Relaxed structures: Fm-3m TaC(100) on P42/mnm ZnSb2O6(100)

4 cells of TaC(100) on 1 of ZnSb2O6(100), with [001] along [010]; the film is strained by +4.8% and +4.4% in the plane and −1.3% along its normal. The learned potential PET-MAD placed the film on the substrate, for up to three pairs of terminations. DFT then relaxed up to 6 Å on each side of the interface, with the rest of the substrate held and the rest of the film rigid, and the same atoms of each slab alone.

The interface (24 C, 48 O, 16 Sb, 24 Ta and 8 Zn atoms), relaxed in r2SCAN+rVV10:
120
Lattice="4.6675 0 0 0 9.299 0 0 0 44.8" pbc="T T F"
O 2.943 2.947 6.574
O 2.948 6.352 6.576
O 3.112 0 6.737
Zn 2.572 4.65 7.414
Sb 2.387 1.566 7.724
Sb 2.388 7.731 7.723
O 1.287 0 8.439
O 1.242 3.003 8.517
O 1.242 6.295 8.515
O 3.711 4.65 9.142
O 3.666 1.577 9.188
O 3.665 7.724 9.188
Sb 4.65 3.098 10.023
Sb 4.65 6.203 10.022
Zn 0.031 0.002 10.076
O 0.945 1.612 10.945
O 0.886 4.651 10.894
O 0.945 7.689 10.944
O 3.228 0.001 11.5
O 3.271 3.051 11.456
O 3.272 6.248 11.458
Sb 2.334 1.559 12.374
Zn 2.334 4.65 12.374
Sb 2.334 7.74 12.374
O 1.449 0 13.259
O 1.404 3.04 13.304
O 1.404 6.259 13.304
O 3.737 1.609 13.778
O 3.783 4.65 13.824
O 3.737 7.689 13.778
Zn 0 0 14.708
Sb 0 3.091 14.708
Sb 0 6.208 14.708
O 0.93 1.609 15.638
O 0.885 4.65 15.593
O 0.93 7.689 15.638
O 3.264 3.04 16.112
O 3.264 6.259 16.112
O 3.218 0 16.157
Sb 2.334 1.559 17.042
Zn 2.334 4.65 17.042
Sb 2.334 7.74 17.042
O 1.449 0 17.927
O 1.404 3.04 17.972
O 1.404 6.259 17.972
O 3.737 1.609 18.446
O 3.737 7.689 18.446
O 3.783 4.65 18.491
Zn 0 0 19.376
Sb 0 3.091 19.376
Sb 0 6.208 19.376
O 0.863 4.654 20.31
O 0.896 7.705 20.292
O 0.903 1.642 20.381
O 3.178 0.071 20.749
O 3.194 6.226 20.691
O 3.26 3.061 20.837
Sb 2.36 7.773 21.589
Sb 2.339 1.582 21.764
Zn 2.368 4.655 21.774
O 1.523 9.261 22.614
O 1.548 6.36 22.709
O 3.939 7.709 22.736
O 1.452 3.019 22.838
O 3.739 1.549 23.197
O 3.814 4.691 23.27
Sb 4.656 6.276 23.898
Zn 4.623 9.224 23.92
Sb 0.087 2.892 24.297
O 1.048 1.141 25.066
O 1.16 5.395 25.136
O 4.113 7.693 25.149
Ta 1.409 0.952 27.025
C 3.632 0.883 27.104
C 1.376 3.202 27.145
Ta 1.413 5.418 27.139
C 1.484 7.877 27.141
Ta 3.609 7.86 27.112
C 3.646 5.474 27.152
Ta 3.672 3.208 27.28
Ta 3.688 0.755 29.332
C 1.353 0.875 29.271
C 3.689 3.193 29.328
C 1.365 5.523 29.302
Ta 3.687 5.664 29.331
Ta 1.37 7.945 29.313
C 3.705 7.85 29.29
Ta 1.357 3.104 29.35
Ta 1.353 0.942 31.497
C 3.688 0.876 31.527
C 1.358 3.2 31.529
Ta 3.692 3.208 31.489
Ta 1.354 5.452 31.482
C 3.691 5.528 31.518
C 1.364 7.848 31.524
Ta 3.693 7.842 31.506
C 1.358 0.874 33.716
Ta 3.692 0.874 33.716
Ta 1.358 3.199 33.716
C 3.692 3.199 33.716
C 1.358 5.523 33.716
Ta 3.692 5.523 33.716
Ta 1.358 7.848 33.716
C 3.692 7.848 33.716
Ta 1.359 0.873 35.871
C 3.691 0.873 35.934
C 1.358 3.198 35.934
Ta 3.693 3.198 35.871
Ta 1.359 5.523 35.871
C 3.691 5.523 35.934
C 1.358 7.848 35.934
Ta 3.693 7.847 35.871
Ta 3.695 0.876 37.967
Ta 1.361 3.2 37.967
Ta 3.695 5.525 37.967
Ta 1.361 7.85 37.967
C 1.36 0.873 38.163
C 3.694 3.197 38.163
C 1.36 5.522 38.163
C 3.694 7.847 38.163

The strained slab of Fm-3m TaC(100) alone (24 C and 24 Ta atoms), relaxed in r2SCAN+rVV10:
48
Lattice="4.6675 0 0 0 9.299 0 0 0 25.6" pbc="T T F"
C 3.741 0.815 7.282
C 1.407 3.14 7.282
C 3.741 5.465 7.282
C 1.407 7.79 7.282
Ta 1.408 0.815 7.445
Ta 3.741 3.14 7.445
Ta 1.408 5.465 7.445
Ta 3.741 7.79 7.445
C 1.407 0.815 9.486
Ta 3.741 0.815 9.537
Ta 1.407 3.14 9.537
C 3.741 3.14 9.486
C 1.407 5.465 9.486
Ta 3.741 5.465 9.537
Ta 1.407 7.79 9.537
C 3.741 7.79 9.486
Ta 1.408 0.816 11.675
C 3.742 0.816 11.709
C 1.408 3.141 11.709
Ta 3.742 3.141 11.675
Ta 1.408 5.465 11.675
C 3.742 5.465 11.709
C 1.408 7.79 11.709
Ta 3.742 7.79 11.675
C 1.407 0.815 13.896
Ta 3.741 0.815 13.896
Ta 1.407 3.14 13.896
C 3.741 3.14 13.896
C 1.407 5.465 13.896
Ta 3.741 5.465 13.896
Ta 1.407 7.79 13.896
C 3.741 7.79 13.896
Ta 1.409 0.815 16.052
C 3.741 0.815 16.115
C 1.407 3.139 16.115
Ta 3.742 3.139 16.052
Ta 1.409 5.464 16.052
C 3.741 5.464 16.115
C 1.407 7.789 16.115
Ta 3.742 7.789 16.052
Ta 3.744 0.817 18.148
Ta 1.41 3.142 18.148
Ta 3.744 5.467 18.148
Ta 1.41 7.792 18.148
C 1.409 0.814 18.344
C 3.743 3.139 18.344
C 1.409 5.464 18.344
C 3.743 7.788 18.344
